Relaxed structures from a DFT study of these cases:
- HfCl4 adsorbed on a full inhibitor layer of thiophene (bound by thiophene → C4H4S*; 2.5 per nm²) on bare Ru(0001)
- the reaction HfCl4 → HfCl3* + Cl* at a full inhibitor layer of thiophene (bound by thiophene → C4H4S*; 2.5 per nm²) on bare Ru(0001)
- HfCl4 adsorbed on a full inhibitor layer of thiophene (bound by thiophene → C4H4S*; 2.5 per nm²), less one molecule per cell, on bare Ru(0001)
- the reaction HfCl4 → HfCl3* + Cl* at a full inhibitor layer of thiophene (bound by thiophene → C4H4S*; 2.5 per nm²), less one molecule per cell, on bare Ru(0001)

They can include metastable forms and reference structures, such as a clean host or a free molecule. Learned potentials proposed many of the starting structures, and made any amorphous part.

A slab (C12Cl4H12HfRu100S3), relaxed in r2SCAN+rVV10 with the first 50 atoms held:
132
Lattice="13.485 0 0 -6.7425 11.6784 0 0 0 25" pbc="T T F"
Ru 0 1.557 6
Ru 2.697 1.557 6
Ru 5.394 1.557 6
Ru 8.091 1.557 6
Ru 10.788 1.557 6
Ru -1.349 3.893 6
Ru 1.348 3.893 6
Ru 4.045 3.893 6
Ru 6.742 3.893 6
Ru 9.439 3.893 6
Ru -2.697 6.229 6
Ru 0 6.229 6
Ru 2.697 6.229 6
Ru 5.394 6.229 6
Ru 8.091 6.229 6
Ru -4.046 8.564 6
Ru -1.349 8.564 6
Ru 1.348 8.564 6
Ru 4.045 8.564 6
Ru 6.742 8.564 6
Ru -5.394 10.9 6
Ru -2.697 10.9 6
Ru 0 10.9 6
Ru 2.697 10.9 6
Ru 5.394 10.9 6
Ru 1.348 0.779 8.126
Ru 4.045 0.779 8.126
Ru 6.742 0.779 8.126
Ru 9.439 0.779 8.126
Ru 12.136 0.779 8.126
Ru 0 3.114 8.126
Ru 2.697 3.114 8.126
Ru 5.394 3.114 8.126
Ru 8.091 3.114 8.126
Ru 10.788 3.114 8.126
Ru -1.349 5.45 8.126
Ru 1.348 5.45 8.126
Ru 4.045 5.45 8.126
Ru 6.742 5.45 8.126
Ru 9.439 5.45 8.126
Ru -2.697 7.786 8.126
Ru 0 7.786 8.126
Ru 2.697 7.786 8.126
Ru 5.394 7.786 8.126
Ru 8.091 7.786 8.126
Ru -4.046 10.121 8.126
Ru -1.349 10.121 8.126
Ru 1.348 10.121 8.126
Ru 4.045 10.121 8.126
Ru 6.742 10.121 8.126
Ru 0.008 1.557 10.248
Ru 2.706 1.568 10.205
Ru 10.798 1.558 10.241
Ru -1.355 3.891 10.235
Ru 4.037 3.872 10.247
Ru 9.438 3.887 10.242
Ru 2.689 6.232 10.243
Ru 8.09 6.241 10.21
Ru 1.344 8.565 10.217
Ru 4.052 8.575 10.23
Ru -2.683 10.898 10.231
Ru -0.011 10.909 10.229
Ru 2.716 10.897 10.249
Ru 5.386 10.898 10.208
Ru 5.395 1.566 10.254
Ru 8.094 1.555 10.253
Ru 1.366 3.887 10.252
Ru 6.734 3.896 10.273
Ru -2.699 6.231 10.256
Ru 0.009 6.244 10.26
Ru 5.404 6.232 10.258
Ru -4.053 8.537 10.265
Ru -1.354 8.565 10.276
Ru 6.747 8.558 10.285
Ru -5.397 10.898 10.259
Ru 4.11 0.721 12.33
Ru 1.365 0.773 12.302
Ru 6.757 0.778 12.282
Ru 12.158 0.839 12.323
Ru -0.028 3.125 12.273
Ru 8.099 3.095 12.278
Ru 10.763 3.129 12.277
Ru -1.332 5.418 12.275
Ru 4.043 5.448 12.307
Ru 9.476 5.409 12.33
Ru 6.751 5.451 12.311
Ru 2.703 7.824 12.259
Ru -4.049 10.104 12.29
Ru -1.311 10.136 12.279
Ru 1.353 10.128 12.3
Ru 6.737 10.15 12.296
Ru 9.42 0.854 12.418
Ru 1.318 5.438 12.37
Ru -2.652 7.798 12.405
Ru 0.041 7.814 12.357
Ru 5.347 7.759 12.355
Ru 2.707 3.148 12.464
Ru 5.486 3.099 12.464
Ru 8.09 7.868 12.492
Ru 4.001 10.105 12.486
C 2.761 1.546 13.728
C 8.182 6.264 13.755
C 5.337 10.977 13.768
H 1.8 1.03 14.146
H 7.245 5.774 14.198
H 6.224 10.402 14.205
S 3.486 4.358 14.281
Cl -0.059 4.529 14.263
S -4.609 9.133 14.327
S 2.526 10.215 14.295
C 11.811 0.528 14.45
C 9.268 0.31 14.498
C 10.469 1.067 14.538
C 3.939 1.192 14.456
C 5.044 3.515 14.53
C 9.388 5.933 14.453
C -2.984 6.857 14.543
C -3.06 8.27 14.487
C 5.071 2.093 14.568
Hf 2.768 6.798 14.669
Cl 0.396 7.721 14.816
Cl 5.108 7.622 14.87
H 8.397 0.698 15.017
H 5.956 1.659 15.027
H 10.394 2.062 14.973
H -2.071 6.456 14.973
H -2.273 8.838 14.975
H 3.934 0.324 15.111
H 12.561 0.967 15.104
H 5.78 4.079 15.092
H 9.41 5.079 15.126
Cl 2.638 6.632 17.051

A slab (C12Cl4H12HfRu100S3), relaxed in r2SCAN+rVV10 with the first 50 atoms held:
132
Lattice="13.485 0 0 -6.7425 11.6784 0 0 0 25" pbc="T T F"
Ru 0 1.557 6
Ru 2.697 1.557 6
Ru 5.394 1.557 6
Ru 8.091 1.557 6
Ru 10.788 1.557 6
Ru -1.349 3.893 6
Ru 1.348 3.893 6
Ru 4.045 3.893 6
Ru 6.742 3.893 6
Ru 9.439 3.893 6
Ru -2.697 6.229 6
Ru 0 6.229 6
Ru 2.697 6.229 6
Ru 5.394 6.229 6
Ru 8.091 6.229 6
Ru -4.046 8.564 6
Ru -1.349 8.564 6
Ru 1.348 8.564 6
Ru 4.045 8.564 6
Ru 6.742 8.564 6
Ru -5.394 10.9 6
Ru -2.697 10.9 6
Ru 0 10.9 6
Ru 2.697 10.9 6
Ru 5.394 10.9 6
Ru 1.348 0.779 8.126
Ru 4.045 0.779 8.126
Ru 6.742 0.779 8.126
Ru 9.439 0.779 8.126
Ru 12.136 0.779 8.126
Ru 0 3.114 8.126
Ru 2.697 3.114 8.126
Ru 5.394 3.114 8.126
Ru 8.091 3.114 8.126
Ru 10.788 3.114 8.126
Ru -1.349 5.45 8.126
Ru 1.348 5.45 8.126
Ru 4.045 5.45 8.126
Ru 6.742 5.45 8.126
Ru 9.439 5.45 8.126
Ru -2.697 7.786 8.126
Ru 0 7.786 8.126
Ru 2.697 7.786 8.126
Ru 5.394 7.786 8.126
Ru 8.091 7.786 8.126
Ru -4.046 10.121 8.126
Ru -1.349 10.121 8.126
Ru 1.348 10.121 8.126
Ru 4.045 10.121 8.126
Ru 6.742 10.121 8.126
Ru 0.003 1.567 10.245
Ru 2.703 1.575 10.201
Ru 5.393 1.565 10.247
Ru 8.097 1.55 10.249
Ru 10.797 1.552 10.239
Ru -1.345 3.894 10.246
Ru 9.444 3.878 10.234
Ru -2.689 6.226 10.229
Ru -0.007 6.233 10.243
Ru 2.711 6.232 10.243
Ru 8.091 6.243 10.202
Ru 1.356 8.564 10.231
Ru -2.689 10.901 10.228
Ru -0.016 10.912 10.22
Ru 2.717 10.892 10.247
Ru 5.375 10.883 10.218
Ru 1.355 3.882 10.273
Ru 4.038 3.883 10.258
Ru 6.739 3.899 10.269
Ru 5.403 6.234 10.265
Ru -4.053 8.54 10.259
Ru -1.354 8.57 10.259
Ru 4.043 8.569 10.309
Ru 6.747 8.555 10.289
Ru -5.402 10.9 10.259
Ru 4.1 0.733 12.325
Ru 1.362 0.785 12.304
Ru 6.751 0.779 12.275
Ru 12.159 0.837 12.329
Ru -0.037 3.137 12.289
Ru 8.103 3.09 12.272
Ru 10.807 3.137 12.283
Ru -1.327 5.413 12.279
Ru 1.316 5.445 12.285
Ru 4.044 5.441 12.315
Ru 9.502 5.398 12.303
Ru 6.776 5.452 12.302
Ru 0.012 7.799 12.282
Ru -4.044 10.104 12.288
Ru -1.319 10.136 12.27
Ru 1.307 10.144 12.277
Ru 6.742 10.147 12.303
Ru 9.417 0.868 12.434
Ru 5.476 3.103 12.418
Ru 5.395 7.741 12.39
Ru -2.625 7.789 12.4
Ru 2.692 7.763 12.354
Ru 2.68 3.172 12.495
Ru 8.122 7.855 12.495
Ru 4.003 10.083 12.568
C 2.744 1.555 13.737
C 8.266 6.234 13.751
C 5.357 10.976 13.796
H 1.788 1.025 14.149
H 7.36 5.7 14.192
S 2.392 10.337 14.242
H 6.282 10.447 14.214
S 3.497 4.387 14.316
S -4.533 9.11 14.33
C 9.484 5.91 14.428
Cl 1.24 7.185 14.384
C 9.258 0.4 14.532
C 11.832 0.534 14.461
C 10.499 1.093 14.54
C 3.925 1.184 14.452
C 5.027 3.495 14.495
C -2.884 6.838 14.494
C -2.975 8.258 14.469
C 5.059 2.077 14.551
H -1.968 6.429 14.918
Cl 5.808 7.635 14.892
H 5.953 1.641 14.994
H 10.453 2.096 14.962
H 5.798 4.042 15.028
H -2.191 8.829 14.961
H 3.923 0.309 15.097
H 8.417 0.822 15.072
H 12.581 0.979 15.111
H 9.519 5.059 15.104
Hf 3.56 8.282 15.243
Cl 4.168 9.929 16.827
Cl 3.127 6.704 16.937

A slab (C12Cl4H12HfRu100S3), relaxed in r2SCAN+rVV10 with the first 50 atoms held:
132
Lattice="13.485 0 0 -6.7425 11.6784 0 0 0 25" pbc="T T F"
Ru 0 1.557 6
Ru 2.697 1.557 6
Ru 5.394 1.557 6
Ru 8.091 1.557 6
Ru 10.788 1.557 6
Ru -1.349 3.893 6
Ru 1.348 3.893 6
Ru 4.045 3.893 6
Ru 6.742 3.893 6
Ru 9.439 3.893 6
Ru -2.697 6.229 6
Ru 0 6.229 6
Ru 2.697 6.229 6
Ru 5.394 6.229 6
Ru 8.091 6.229 6
Ru -4.046 8.564 6
Ru -1.349 8.564 6
Ru 1.348 8.564 6
Ru 4.045 8.564 6
Ru 6.742 8.564 6
Ru -5.394 10.9 6
Ru -2.697 10.9 6
Ru 0 10.9 6
Ru 2.697 10.9 6
Ru 5.394 10.9 6
Ru 1.348 0.779 8.126
Ru 4.045 0.779 8.126
Ru 6.742 0.779 8.126
Ru 9.439 0.779 8.126
Ru 12.136 0.779 8.126
Ru 0 3.114 8.126
Ru 2.697 3.114 8.126
Ru 5.394 3.114 8.126
Ru 8.091 3.114 8.126
Ru 10.788 3.114 8.126
Ru -1.349 5.45 8.126
Ru 1.348 5.45 8.126
Ru 4.045 5.45 8.126
Ru 6.742 5.45 8.126
Ru 9.439 5.45 8.126
Ru -2.697 7.786 8.126
Ru 0 7.786 8.126
Ru 2.697 7.786 8.126
Ru 5.394 7.786 8.126
Ru 8.091 7.786 8.126
Ru -4.046 10.121 8.126
Ru -1.349 10.121 8.126
Ru 1.348 10.121 8.126
Ru 4.045 10.121 8.126
Ru 6.742 10.121 8.126
Ru 0.001 1.568 10.235
Ru 2.705 1.572 10.205
Ru 5.392 1.552 10.248
Ru 8.092 1.552 10.248
Ru 10.799 1.563 10.237
Ru -1.351 3.893 10.241
Ru 4.038 3.878 10.246
Ru -2.696 6.227 10.248
Ru 0.006 6.238 10.239
Ru 2.694 6.22 10.25
Ru 5.389 6.239 10.228
Ru 8.089 6.238 10.207
Ru 0.003 10.897 10.239
Ru 2.716 10.893 10.24
Ru 5.388 10.892 10.208
Ru 1.35 3.888 10.258
Ru 6.732 3.894 10.261
Ru 9.44 3.897 10.25
Ru -4.055 8.544 10.255
Ru -1.349 8.562 10.251
Ru 1.346 8.557 10.264
Ru 4.044 8.582 10.266
Ru 6.741 8.554 10.272
Ru -5.394 10.892 10.263
Ru -2.691 10.897 10.255
Ru 4.076 0.743 12.332
Ru 1.353 0.778 12.294
Ru 6.768 0.782 12.271
Ru 12.168 0.857 12.321
Ru 8.092 3.092 12.27
Ru 10.804 3.15 12.289
Ru -0.027 3.151 12.281
Ru -1.303 5.424 12.293
Ru 4.049 5.425 12.292
Ru 6.71 5.441 12.302
Ru 9.465 5.411 12.348
Ru 1.302 5.463 12.293
Ru -0.007 7.766 12.31
Ru 5.365 7.765 12.286
Ru -4.047 10.073 12.312
Ru -1.297 10.125 12.345
Ru 1.364 10.121 12.315
Ru 6.752 10.139 12.305
Ru 9.424 0.871 12.374
Ru 5.474 3.082 12.401
Ru 2.724 7.741 12.376
Ru -2.63 7.759 12.379
Ru 2.665 3.172 12.484
Ru 8.045 7.844 12.495
Ru 4.052 10.109 12.491
C 2.686 1.563 13.725
C 8.018 6.216 13.724
C 5.387 10.991 13.769
H 1.709 1.042 14.122
H 7.013 5.752 14.119
H 6.29 10.433 14.204
S 3.531 4.354 14.298
S -4.544 9.003 14.327
S 2.599 10.397 14.257
C 11.871 0.548 14.447
C 9.31 0.463 14.479
C 3.836 1.157 14.464
C 10.556 1.15 14.503
C 5.029 3.41 14.485
C 9.143 5.763 14.473
C -3.09 7.979 14.469
C 4.999 1.995 14.571
C -3.166 6.564 14.561
Cl 3.064 7.471 14.835
Cl -0.903 10.355 14.791
H 10.528 2.161 14.908
H 8.464 0.857 15.032
H 5.872 1.522 15.014
H 5.818 3.927 15.022
H -2.288 6.086 14.984
H -2.294 8.445 15.033
Hf 0.86 8.543 14.971
H 3.798 0.269 15.087
H 12.63 0.983 15.092
H 9.086 4.868 15.085
Cl -0.112 6.583 15.873
Cl 1.195 9.495 17.141

A slab (C12H12Ru100S3), relaxed in r2SCAN+rVV10 with the first 50 atoms held:
127
Lattice="13.485 0 0 -6.7425 11.6784 0 0 0 22.5" pbc="T T F"
Ru 0 1.557 6
Ru 2.697 1.557 6
Ru 5.394 1.557 6
Ru 8.091 1.557 6
Ru 10.788 1.557 6
Ru -1.349 3.893 6
Ru 1.348 3.893 6
Ru 4.045 3.893 6
Ru 6.742 3.893 6
Ru 9.439 3.893 6
Ru -2.697 6.229 6
Ru 0 6.229 6
Ru 2.697 6.229 6
Ru 5.394 6.229 6
Ru 8.091 6.229 6
Ru -4.046 8.564 6
Ru -1.349 8.564 6
Ru 1.348 8.564 6
Ru 4.045 8.564 6
Ru 6.742 8.564 6
Ru -5.394 10.9 6
Ru -2.697 10.9 6
Ru 0 10.9 6
Ru 2.697 10.9 6
Ru 5.394 10.9 6
Ru 1.348 0.779 8.126
Ru 4.045 0.779 8.126
Ru 6.742 0.779 8.126
Ru 9.439 0.779 8.126
Ru 12.136 0.779 8.126
Ru 0 3.114 8.126
Ru 2.697 3.114 8.126
Ru 5.394 3.114 8.126
Ru 8.091 3.114 8.126
Ru 10.788 3.114 8.126
Ru -1.349 5.45 8.126
Ru 1.348 5.45 8.126
Ru 4.045 5.45 8.126
Ru 6.742 5.45 8.126
Ru 9.439 5.45 8.126
Ru -2.697 7.786 8.126
Ru 0 7.786 8.126
Ru 2.697 7.786 8.126
Ru 5.394 7.786 8.126
Ru 8.091 7.786 8.126
Ru -4.046 10.121 8.126
Ru -1.349 10.121 8.126
Ru 1.348 10.121 8.126
Ru 4.045 10.121 8.126
Ru 6.742 10.121 8.126
Ru 0.001 1.567 10.243
Ru 2.703 1.576 10.204
Ru 10.796 1.554 10.247
Ru -1.348 3.895 10.249
Ru 9.442 3.885 10.243
Ru -2.694 6.229 10.24
Ru 2.701 6.225 10.246
Ru 5.403 6.232 10.245
Ru 8.091 6.243 10.21
Ru -1.352 8.563 10.249
Ru 4.05 8.574 10.249
Ru -2.688 10.9 10.23
Ru -0.001 10.902 10.235
Ru 5.38 10.893 10.21
Ru 8.095 1.549 10.252
Ru 5.393 1.561 10.252
Ru 1.356 3.886 10.257
Ru 4.035 3.881 10.255
Ru 6.736 3.901 10.275
Ru -0.002 6.233 10.253
Ru -4.051 8.543 10.257
Ru 1.353 8.563 10.254
Ru 6.748 8.556 10.268
Ru -5.399 10.901 10.261
Ru 2.713 10.892 10.257
Ru 4.1 0.729 12.331
Ru 1.359 0.788 12.306
Ru 6.753 0.772 12.281
Ru 12.157 0.84 12.33
Ru -0.032 3.145 12.289
Ru 8.103 3.087 12.277
Ru 10.804 3.14 12.288
Ru -1.305 5.427 12.291
Ru 9.486 5.408 12.327
Ru 1.315 5.476 12.294
Ru 4.04 5.479 12.326
Ru 6.753 5.464 12.323
Ru 0.014 7.774 12.288
Ru 2.706 7.756 12.287
Ru 5.355 7.761 12.293
Ru -4.045 10.099 12.292
Ru -1.309 10.123 12.277
Ru 1.331 10.095 12.33
Ru 6.735 10.14 12.304
Ru 9.413 0.844 12.43
Ru 5.475 3.099 12.427
Ru -2.619 7.785 12.42
Ru 2.671 3.183 12.497
Ru 8.079 7.862 12.508
Ru 4.01 10.062 12.512
C 2.738 1.563 13.734
C 8.181 6.252 13.758
C 5.341 10.964 13.773
H 1.781 1.03 14.145
H 7.241 5.744 14.193
H 6.26 10.428 14.202
S 3.496 4.417 14.315
S -4.567 9.11 14.33
S 2.516 10.143 14.322
C 9.238 0.241 14.489
C 11.784 0.505 14.457
C 10.429 1.017 14.538
C 3.916 1.191 14.454
C 5.019 3.503 14.498
C 9.383 5.903 14.452
C -2.971 6.808 14.534
C -3.026 8.227 14.489
C 5.049 2.085 14.556
H 8.361 0.621 15.005
H 5.942 1.65 15
H 10.334 2.008 14.977
H 5.798 4.044 15.024
H -2.065 6.382 14.962
H -2.24 8.786 14.99
H 3.912 0.315 15.099
H 12.521 0.959 15.115
H 9.4 5.041 15.115

A slab (C12Cl4H12HfRu100S3), relaxed in r2SCAN+rVV10 with the first 50 atoms held:
132
Lattice="13.485 0 0 -6.7425 11.6784 0 0 0 25" pbc="T T F"
Ru 0 1.557 6
Ru 2.697 1.557 6
Ru 5.394 1.557 6
Ru 8.091 1.557 6
Ru 10.788 1.557 6
Ru -1.349 3.893 6
Ru 1.348 3.893 6
Ru 4.045 3.893 6
Ru 6.742 3.893 6
Ru 9.439 3.893 6
Ru -2.697 6.229 6
Ru 0 6.229 6
Ru 2.697 6.229 6
Ru 5.394 6.229 6
Ru 8.091 6.229 6
Ru -4.046 8.564 6
Ru -1.349 8.564 6
Ru 1.348 8.564 6
Ru 4.045 8.564 6
Ru 6.742 8.564 6
Ru -5.394 10.9 6
Ru -2.697 10.9 6
Ru 0 10.9 6
Ru 2.697 10.9 6
Ru 5.394 10.9 6
Ru 1.348 0.779 8.126
Ru 4.045 0.779 8.126
Ru 6.742 0.779 8.126
Ru 9.439 0.779 8.126
Ru 12.136 0.779 8.126
Ru 0 3.114 8.126
Ru 2.697 3.114 8.126
Ru 5.394 3.114 8.126
Ru 8.091 3.114 8.126
Ru 10.788 3.114 8.126
Ru -1.349 5.45 8.126
Ru 1.348 5.45 8.126
Ru 4.045 5.45 8.126
Ru 6.742 5.45 8.126
Ru 9.439 5.45 8.126
Ru -2.697 7.786 8.126
Ru 0 7.786 8.126
Ru 2.697 7.786 8.126
Ru 5.394 7.786 8.126
Ru 8.091 7.786 8.126
Ru -4.046 10.121 8.126
Ru -1.349 10.121 8.126
Ru 1.348 10.121 8.126
Ru 4.045 10.121 8.126
Ru 6.742 10.121 8.126
Ru 2.705 1.575 10.21
Ru -1.347 3.887 10.223
Ru 4.039 3.868 10.249
Ru 9.43 3.879 10.247
Ru -2.694 6.233 10.24
Ru 0 6.239 10.243
Ru 2.703 6.23 10.236
Ru 8.09 6.241 10.207
Ru 1.341 8.571 10.201
Ru 4.055 8.568 10.242
Ru -2.684 10.899 10.232
Ru -0.013 10.91 10.23
Ru 5.384 10.898 10.21
Ru 10.783 1.548 10.253
Ru 0.006 1.564 10.254
Ru 5.395 1.564 10.255
Ru 8.095 1.55 10.258
Ru 1.367 3.885 10.284
Ru 6.733 3.891 10.277
Ru 5.405 6.229 10.263
Ru -4.053 8.54 10.259
Ru -1.356 8.571 10.271
Ru 6.753 8.561 10.279
Ru -5.397 10.903 10.259
Ru 2.713 10.896 10.251
Ru 4.103 0.724 12.332
Ru 1.359 0.78 12.305
Ru 6.756 0.766 12.284
Ru 12.146 0.808 12.316
Ru -0.041 3.123 12.291
Ru 8.102 3.08 12.286
Ru 10.8 3.142 12.291
Ru -1.343 5.408 12.262
Ru 4.057 5.445 12.332
Ru 6.759 5.446 12.31
Ru 9.464 5.424 12.304
Ru 1.319 5.492 12.316
Ru 0.018 7.768 12.309
Ru 2.707 7.816 12.251
Ru -4.048 10.104 12.286
Ru -1.313 10.135 12.28
Ru 1.344 10.102 12.298
Ru 6.736 10.149 12.294
Ru -2.644 7.797 12.414
Ru 5.385 7.758 12.364
Ru 9.402 0.824 12.464
Ru 5.488 3.094 12.457
Ru 2.689 3.16 12.494
Ru 8.102 7.865 12.487
Ru 3.994 10.087 12.481
C 2.745 1.546 13.736
C 8.203 6.264 13.752
C 5.318 10.961 13.766
H 1.785 1.021 14.149
H 7.278 5.758 14.197
H 6.224 10.418 14.201
Cl -1.303 3.851 14.29
S 3.523 4.36 14.323
S -4.611 9.143 14.324
S 2.509 10.058 14.291
C 9.417 5.943 14.436
C 9.203 0.151 14.532
C 11.736 0.489 14.455
C 3.921 1.18 14.46
C 5.069 3.486 14.529
Cl 0.669 6.665 14.516
C -2.964 6.882 14.532
C -3.055 8.294 14.487
C 10.365 0.956 14.574
C 5.067 2.063 14.56
Hf 3.236 6.905 14.639
Cl 5.493 7.751 14.897
H 8.312 0.499 15.048
H 5.951 1.612 15.006
H 10.248 1.936 15.026
H -2.054 6.484 14.969
H -2.276 8.87 14.979
H 3.913 0.309 15.111
H 12.466 0.954 15.114
H 5.825 4.024 15.091
H 9.455 5.082 15.101
Cl 2.832 7.202 16.983

A slab (C12Cl4H12HfRu100S3), relaxed in r2SCAN+rVV10 with the first 50 atoms held:
132
Lattice="13.485 0 0 -6.7425 11.6784 0 0 0 25" pbc="T T F"
Ru 0 1.557 6
Ru 2.697 1.557 6
Ru 5.394 1.557 6
Ru 8.091 1.557 6
Ru 10.788 1.557 6
Ru -1.349 3.893 6
Ru 1.348 3.893 6
Ru 4.045 3.893 6
Ru 6.742 3.893 6
Ru 9.439 3.893 6
Ru -2.697 6.229 6
Ru 0 6.229 6
Ru 2.697 6.229 6
Ru 5.394 6.229 6
Ru 8.091 6.229 6
Ru -4.046 8.564 6
Ru -1.349 8.564 6
Ru 1.348 8.564 6
Ru 4.045 8.564 6
Ru 6.742 8.564 6
Ru -5.394 10.9 6
Ru -2.697 10.9 6
Ru 0 10.9 6
Ru 2.697 10.9 6
Ru 5.394 10.9 6
Ru 1.348 0.779 8.126
Ru 4.045 0.779 8.126
Ru 6.742 0.779 8.126
Ru 9.439 0.779 8.126
Ru 12.136 0.779 8.126
Ru 0 3.114 8.126
Ru 2.697 3.114 8.126
Ru 5.394 3.114 8.126
Ru 8.091 3.114 8.126
Ru 10.788 3.114 8.126
Ru -1.349 5.45 8.126
Ru 1.348 5.45 8.126
Ru 4.045 5.45 8.126
Ru 6.742 5.45 8.126
Ru 9.439 5.45 8.126
Ru -2.697 7.786 8.126
Ru 0 7.786 8.126
Ru 2.697 7.786 8.126
Ru 5.394 7.786 8.126
Ru 8.091 7.786 8.126
Ru -4.046 10.121 8.126
Ru -1.349 10.121 8.126
Ru 1.348 10.121 8.126
Ru 4.045 10.121 8.126
Ru 6.742 10.121 8.126
Ru 2.704 1.574 10.209
Ru -1.346 3.888 10.223
Ru 4.039 3.868 10.248
Ru 9.43 3.879 10.246
Ru -2.694 6.233 10.24
Ru 0 6.239 10.244
Ru 2.702 6.229 10.237
Ru 8.089 6.241 10.207
Ru 1.341 8.57 10.201
Ru 4.056 8.568 10.242
Ru -2.684 10.898 10.232
Ru -0.012 10.909 10.229
Ru 5.384 10.898 10.21
Ru 10.784 1.549 10.252
Ru 0.007 1.564 10.253
Ru 5.395 1.564 10.254
Ru 8.095 1.55 10.257
Ru 1.367 3.885 10.284
Ru 6.734 3.892 10.276
Ru 5.405 6.229 10.264
Ru -4.053 8.539 10.259
Ru -1.356 8.571 10.271
Ru 6.753 8.561 10.279
Ru -5.397 10.903 10.259
Ru 2.713 10.896 10.251
Ru 4.103 0.723 12.332
Ru 1.359 0.779 12.304
Ru 6.756 0.766 12.283
Ru 12.146 0.809 12.316
Ru -0.04 3.123 12.291
Ru 8.102 3.081 12.286
Ru 10.801 3.143 12.291
Ru -1.341 5.408 12.263
Ru 4.058 5.446 12.334
Ru 6.759 5.445 12.31
Ru 9.464 5.425 12.306
Ru 1.32 5.491 12.319
Ru 0.019 7.77 12.309
Ru 2.708 7.817 12.25
Ru -4.048 10.103 12.285
Ru -1.312 10.134 12.28
Ru 1.344 10.103 12.298
Ru 6.736 10.149 12.294
Ru -2.644 7.797 12.413
Ru 5.383 7.759 12.365
Ru 9.401 0.825 12.461
Ru 5.49 3.092 12.454
Ru 2.689 3.158 12.495
Ru 8.102 7.865 12.488
Ru 3.994 10.088 12.481
C 2.745 1.543 13.737
C 8.202 6.264 13.753
C 5.318 10.963 13.766
H 1.785 1.018 14.149
H 7.276 5.759 14.198
H 6.225 10.42 14.201
Cl -1.3 3.855 14.29
S 3.527 4.349 14.318
S -4.61 9.143 14.324
S 2.508 10.062 14.292
C 9.415 5.943 14.438
C 9.202 0.158 14.526
C 11.737 0.49 14.455
C 3.921 1.174 14.461
C 5.073 3.476 14.529
Cl 0.669 6.687 14.516
C -2.966 6.88 14.534
C -3.055 8.293 14.487
C 10.367 0.96 14.572
C 5.068 2.054 14.561
Hf 3.24 6.883 14.64
Cl 5.484 7.761 14.899
H 8.313 0.508 15.042
H 5.952 1.601 15.006
H 10.251 1.94 15.024
H -2.056 6.481 14.972
H -2.275 8.868 14.979
H 3.911 0.301 15.109
H 12.468 0.956 15.112
H 5.828 4.015 15.092
H 9.454 5.081 15.1
Cl 2.856 7.059 16.999
